Relaxed point defects in GeAs2O7 (P21)

Each is one defect in a periodic cell, named by the atoms that it adds and removes. Nearby atoms may have rearranged, and its site needn't be the most stable one. Unless it was free, the lattice is the bulk crystal's, which may come from another functional.

One O vacancy (As16Ge8O55), relaxed in r2SCAN:
79
Lattice="-7.6301 0 -7.0621 2.0588 -7.8595 -6.8469 3.5125 0 20.7558" pbc="T T T"
O -5.067 -6.809 -8.748
As 0.036 -7.331 -6.998
As -5.707 -3.335 -7.031
O -1.381 -4.96 -6.725
O -3.567 -6.145 -6.644
O -1.236 -7.401 -5.924
O -5.256 -2.883 -5.394
Ge -2.229 -5.916 -5.341
O -3.097 -4.411 -4.671
As -4.693 -4.081 -4.261
O 1.688 -7.247 -4.201
O -3.107 -7.109 -4.219
O -0.814 -5.483 -4.103
As 0.204 -4.153 -4.104
O -1.961 -1.527 -2.919
As -2.991 -0.201 -2.912
O -4.596 -3.265 -2.814
O 0.343 -3.255 -2.711
O -4.568 -0.564 -2.484
O -2.281 -6.754 -1.69
Ge -5.478 -2.032 -1.727
Ge -0.577 -1.999 -1.655
O -1.595 -3.435 -1.069
O -4.078 -2.198 -0.474
O 0.772 -2.196 -0.352
O -1.4 -1.008 -0.262
As -2.935 -3.33 -0.056
As -1.925 -7.251 -0.049
As 2.918 -7.266 -0.017
O -3.453 -4.905 0.1
O 1.386 -4.911 0.177
O -0.786 -6.115 0.358
O -3.275 -7.314 0.938
O 1.555 -7.349 0.948
Ge 0.579 -5.884 1.596
O -2.455 -2.852 1.556
O -0.295 -4.378 2.295
O -0.268 -7.094 2.739
As -1.887 -4.033 2.716
O 1.976 -5.456 2.811
O -2.844 -5.409 2.755
O -3.948 -1.422 3.971
O -1.757 -3.139 4.117
O 0.802 -1.555 4.052
As -0.156 -0.183 4.108
As -4.967 -0.095 4.057
O -1.687 -0.462 4.714
O 0.301 -6.795 5.345
Ge -2.648 -1.974 5.27
O -3.71 -3.431 5.752
O 1.125 -3.449 5.958
O -1.386 -2.322 6.617
O -3.496 -0.989 6.646
O 1.361 -0.994 6.692
As 0.896 -7.254 6.924
As -0.144 -3.335 7.068
O -0.63 -4.962 7.227
O 2.033 -6.108 7.257
O -0.389 -7.326 8.049
Ge -1.663 -6.04 8.293
Ge 3.355 -5.823 8.593
O 0.354 -2.861 8.621
O -2.303 -4.611 9.258
O 2.482 -4.381 9.278
O 2.439 -7.128 9.627
As 0.842 -4.173 9.864
O -1.158 -1.425 10.952
As -2.206 -0.124 10.987
O 1.18 -2.983 11.088
O -3.803 -0.528 11.33
O 1.12 -0.381 11.713
O 3.099 -6.853 12.16
Ge 0.213 -1.944 12.21
O -0.851 -3.411 12.725
O 1.44 -2.244 13.64
O -0.685 -0.984 13.61
As 2.633 -3.367 13.881
O 4.734 -6.182 14.081
O 3.245 -2.965 15.48
